Relaxed structures: P-4m2 AlInAs2(100) [zincblende (110)] on P42/mnm MgF2(110)

3 cells of AlInAs2(100) on 4 of MgF2(110), with [001] along [001]; the film is strained by +4.5% and +2.6% in the plane and −1.9% along its normal. The learned potential PET-MAD placed the film on the substrate, for up to three pairs of terminations. DFT then relaxed up to 6 Å on each side of the interface, with the rest of the substrate held and the rest of the film rigid, and the same atoms of each slab alone.

The strained slab of P-4m2 AlInAs2(100) [zincblende (110)] alone (18 Al, 36 As and 18 In atoms), relaxed in r2SCAN+rVV10:
72
Lattice="6.0533 0 0 0 12.9721 0 0 0 35.84" pbc="T T F"
As 4.164 4.317 6.547
As 4.164 8.641 6.547
As 4.164 12.965 6.547
Al 5.217 2.154 7.275
Al 5.217 6.478 7.275
Al 5.217 10.802 7.275
In 2.612 4.316 8.711
In 2.612 8.64 8.711
In 2.612 12.964 8.711
As 1.034 2.154 8.853
As 1.034 6.478 8.853
As 1.034 10.802 8.853
As 4.255 4.316 10.826
As 4.255 8.64 10.826
As 4.255 12.964 10.826
Al 5.616 2.154 10.876
Al 5.616 6.478 10.876
Al 5.616 10.802 10.876
As 1.001 2.154 12.887
In 2.59 4.313 12.886
As 1.001 6.478 12.887
In 2.59 8.637 12.886
As 1.001 10.802 12.887
In 2.59 12.961 12.886
Al 5.624 2.15 14.917
As 4.285 4.309 14.915
Al 5.624 6.474 14.917
As 4.285 8.633 14.915
Al 5.624 10.798 14.917
As 4.285 12.957 14.915
As 1.001 2.154 16.946
In 2.59 4.313 16.946
As 1.001 6.478 16.946
In 2.59 8.637 16.946
As 1.001 10.802 16.946
In 2.59 12.961 16.946
Al 5.624 2.15 18.976
As 4.285 4.309 18.974
Al 5.624 6.474 18.976
As 4.285 8.633 18.974
Al 5.624 10.798 18.976
As 4.285 12.957 18.974
As 1.001 2.154 21.005
In 2.59 4.313 21.005
As 1.001 6.478 21.005
In 2.59 8.637 21.005
As 1.001 10.802 21.005
In 2.59 12.961 21.005
Al 5.624 2.15 23.035
As 4.285 4.309 23.033
Al 5.624 6.474 23.035
As 4.285 8.633 23.033
Al 5.624 10.798 23.035
As 4.285 12.957 23.033
In 2.579 4.313 25.04
In 2.579 8.637 25.04
In 2.579 12.961 25.04
As 0.974 2.151 25.072
As 0.974 6.476 25.072
As 0.974 10.8 25.072
As 4.284 4.309 27.116
As 4.284 8.633 27.116
As 4.284 12.957 27.116
Al 5.617 2.147 27.152
Al 5.617 6.471 27.152
Al 5.617 10.796 27.152
In 2.153 4.308 28.631
In 2.153 8.632 28.631
In 2.153 12.956 28.631
As 0.823 2.144 29.265
As 0.823 6.468 29.265
As 0.823 10.792 29.265

The interface (18 Al, 36 As, 96 F, 18 In and 48 Mg atoms), relaxed in r2SCAN+rVV10:
216
Lattice="6.0533 0 0 0 12.9721 0 0 0 57.6" pbc="T T F"
F 3.024 0.006 7.081
F 6.051 0.006 7.081
F 3.024 6.492 7.081
F 6.051 6.492 7.081
Mg 1.512 0.001 8.232
Mg 4.538 0.001 8.232
Mg 1.512 6.487 8.232
Mg 4.538 6.487 8.232
F 1.515 2.018 8.279
F 4.542 2.018 8.279
F 1.515 4.469 8.268
F 4.542 4.469 8.268
F 1.515 8.504 8.279
F 4.542 8.504 8.279
F 1.515 10.955 8.268
F 4.542 10.955 8.268
Mg 0.002 3.244 8.487
Mg 3.028 3.244 8.487
Mg 0.002 9.73 8.487
Mg 3.028 9.73 8.487
F 3.025 6.482 9.638
F 6.051 6.482 9.638
F 3.025 12.968 9.638
F 6.051 12.968 9.638
F 0 3.248 10.394
F 3.027 3.248 10.394
F 0 9.734 10.394
F 3.027 9.734 10.394
Mg 0 0 11.611
Mg 3.027 0 11.611
F 1.514 1.288 11.643
F 4.54 1.288 11.643
F 1.514 5.201 11.649
F 4.541 5.201 11.649
Mg 0 6.486 11.611
Mg 3.027 6.486 11.611
F 1.514 7.774 11.643
F 4.54 7.774 11.643
F 1.514 11.687 11.649
F 4.541 11.687 11.649
Mg 1.513 3.245 11.691
Mg 4.54 3.245 11.691
Mg 1.513 9.731 11.691
Mg 4.54 9.731 11.691
F 0 3.243 12.941
F 3.027 3.243 12.941
F 0 9.729 12.941
F 3.027 9.729 12.941
F 0 0 13.625
F 3.027 0 13.625
F 0 6.486 13.625
F 3.027 6.486 13.625
Mg 1.513 0 14.905
Mg 4.54 0 14.905
F 1.513 1.963 14.905
F 4.54 1.963 14.905
Mg 0 3.243 14.905
Mg 3.027 3.243 14.905
F 1.513 4.523 14.905
F 4.54 4.523 14.905
Mg 1.513 6.486 14.905
Mg 4.54 6.486 14.905
F 1.513 8.45 14.905
F 4.54 8.45 14.905
Mg 0 9.729 14.905
Mg 3.027 9.729 14.905
F 1.513 11.009 14.905
F 4.54 11.009 14.905
F 0 0 16.184
F 3.027 0 16.184
F 0 6.486 16.184
F 3.027 6.486 16.184
F 0 3.243 16.868
F 3.027 3.243 16.868
F 0 9.729 16.868
F 3.027 9.729 16.868
Mg 0 0 18.148
Mg 3.027 0 18.148
F 1.513 1.28 18.148
F 4.54 1.28 18.148
Mg 1.513 3.243 18.148
Mg 4.54 3.243 18.148
F 1.513 5.206 18.148
F 4.54 5.206 18.148
Mg 0 6.486 18.148
Mg 3.027 6.486 18.148
F 1.513 7.766 18.148
F 4.54 7.766 18.148
Mg 1.513 9.729 18.148
Mg 4.54 9.729 18.148
F 1.513 11.693 18.148
F 4.54 11.693 18.148
F 0 3.243 19.427
F 3.027 3.243 19.427
F 0 9.729 19.427
F 3.027 9.729 19.427
F 0 0 20.111
F 3.027 0 20.111
F 0 6.486 20.111
F 3.027 6.486 20.111
Mg 1.518 0 21.373
Mg 4.534 0 21.385
F 1.505 1.95 21.384
F 4.54 1.95 21.401
Mg 3.02 3.235 21.414
Mg 6.051 3.24 21.422
F 1.51 4.516 21.408
F 4.535 4.515 21.42
Mg 1.526 6.486 21.378
Mg 4.524 6.486 21.394
F 1.51 8.456 21.408
F 4.535 8.457 21.42
Mg 3.02 9.737 21.414
Mg 6.052 9.732 21.422
F 1.505 11.023 21.384
F 4.54 11.022 21.401
F 0.01 6.487 22.608
F 0.011 0 22.68
F 3.011 0 22.727
F 3.009 6.486 22.698
F 2.995 3.146 23.369
F 0.004 3.169 23.414
F 0.004 9.804 23.414
F 2.995 9.827 23.369
Mg 6.041 6.487 24.503
Mg 0.001 0.001 24.587
F 4.57 5.237 24.553
F 4.57 7.736 24.553
Mg 3.027 0 24.689
Mg 4.511 3.271 24.713
F 1.47 5.263 24.674
Mg 3.037 6.487 24.729
F 1.47 7.71 24.675
Mg 4.511 9.703 24.713
F 4.556 1.252 24.773
Mg 1.496 3.286 24.764
Mg 1.497 9.687 24.764
F 4.556 11.721 24.772
F 1.493 1.25 24.876
F 1.493 11.723 24.876
F 3.012 3.544 25.849
F 3.013 9.431 25.849
F 6.018 3.452 25.995
F 6.018 9.522 25.995
As 3.968 6.487 27.666
As 3.877 1.981 28
As 3.877 10.994 27.999
In 5.271 4.186 28.158
In 5.271 8.788 28.157
In 5.308 0.002 28.761
Al 2.642 6.488 29.801
As 1.264 4.331 29.858
As 1.264 8.646 29.857
Al 2.628 2.182 30.058
Al 2.628 10.794 30.057
As 1.368 0.002 30.169
As 4 6.489 31.95
In 5.671 4.378 31.981
In 5.671 8.599 31.981
In 5.574 0.003 32.114
As 4.064 2.216 32.081
As 4.063 10.761 32.081
As 1.274 0.002 34.06
Al 2.613 2.167 34.062
As 1.274 4.326 34.06
Al 2.613 6.491 34.062
As 1.274 8.65 34.06
Al 2.613 10.815 34.062
In 5.632 0.006 36.09
As 4.043 2.171 36.091
In 5.632 4.33 36.09
As 4.043 6.495 36.091
In 5.632 8.654 36.09
As 4.043 10.819 36.091
As 1.274 0.002 38.119
Al 2.613 2.167 38.121
As 1.274 4.326 38.119
Al 2.613 6.491 38.121
As 1.274 8.65 38.119
Al 2.613 10.815 38.121
In 5.632 0.006 40.149
In 5.632 4.33 40.149
In 5.632 8.654 40.149
As 4.043 2.171 40.15
As 4.043 6.495 40.15
As 4.043 10.819 40.15
As 1.274 0.002 42.178
Al 2.613 2.167 42.18
As 1.274 4.326 42.178
Al 2.613 6.491 42.18
As 1.274 8.65 42.178
Al 2.613 10.815 42.18
In 5.632 0.006 44.208
As 4.043 2.171 44.209
In 5.632 4.33 44.208
As 4.043 6.495 44.209
In 5.632 8.654 44.208
As 4.043 10.819 44.209
Al 2.6 2.173 46.218
Al 2.6 6.497 46.218
Al 2.6 10.821 46.218
As 1.25 0.011 46.26
As 1.25 4.335 46.26
As 1.25 8.659 46.26
As 4.073 2.17 48.23
As 4.073 6.494 48.23
As 4.073 10.818 48.23
In 5.653 0.007 48.368
In 5.653 4.331 48.368
In 5.653 8.655 48.368
Al 2.23 2.175 49.826
Al 2.23 6.499 49.826
Al 2.23 10.823 49.826
As 1.165 0.008 50.521
As 1.165 4.332 50.521
As 1.165 8.656 50.521

The strained slab of P-4m2 AlInAs2(100) [zincblende (110)] alone (18 Al, 36 As and 18 In atoms), relaxed in r2SCAN+rVV10:
72
Lattice="6.0533 0 0 0 12.9721 0 0 0 35.84" pbc="T T F"
As 3.829 2.156 6.575
As 3.829 6.481 6.575
As 3.829 10.805 6.575
In 5.159 4.321 7.208
In 5.159 8.645 7.209
In 5.16 12.969 7.208
Al 2.571 2.16 8.688
As 1.237 4.322 8.724
Al 2.571 6.484 8.688
As 1.237 8.646 8.724
Al 2.571 10.808 8.688
As 1.237 12.97 8.723
In 5.585 0.001 10.799
As 3.98 2.164 10.768
In 5.585 4.325 10.799
As 3.98 6.488 10.769
In 5.585 8.649 10.799
As 3.98 10.812 10.768
Al 2.577 2.162 12.806
As 1.238 4.322 12.804
Al 2.577 6.486 12.806
As 1.238 8.646 12.804
Al 2.577 10.81 12.806
As 1.238 12.97 12.804
In 5.596 0.001 14.834
As 4.008 2.166 14.835
In 5.596 4.325 14.834
As 4.008 6.49 14.835
In 5.596 8.649 14.834
As 4.008 10.814 14.835
Al 2.577 2.162 16.865
As 1.238 4.322 16.863
Al 2.577 6.486 16.865
As 1.238 8.646 16.863
Al 2.577 10.81 16.865
As 1.238 12.97 16.863
In 5.596 0.001 18.893
As 4.008 2.166 18.894
In 5.596 4.325 18.893
As 4.008 6.49 18.894
In 5.596 8.649 18.893
As 4.008 10.814 18.894
Al 2.577 2.162 20.924
As 1.238 4.322 20.922
Al 2.577 6.486 20.924
As 1.238 8.646 20.922
Al 2.577 10.81 20.924
As 1.238 12.97 20.922
In 5.596 0.001 22.953
As 4.008 2.166 22.953
In 5.596 4.325 22.953
As 4.008 6.49 22.953
In 5.596 8.649 22.953
As 4.008 10.814 22.953
As 1.215 0.006 25.004
Al 2.564 2.168 24.962
As 1.215 4.33 25.004
Al 2.564 6.493 24.962
As 1.215 8.654 25.004
Al 2.564 10.817 24.962
As 4.038 2.165 26.974
As 4.038 6.489 26.974
As 4.038 10.813 26.974
In 5.617 0.003 27.112
In 5.617 4.327 27.112
In 5.617 8.651 27.112
Al 2.194 2.171 28.57
Al 2.194 6.495 28.57
Al 2.194 10.819 28.57
As 1.129 0.004 29.265
As 1.129 4.328 29.265
As 1.129 8.652 29.265
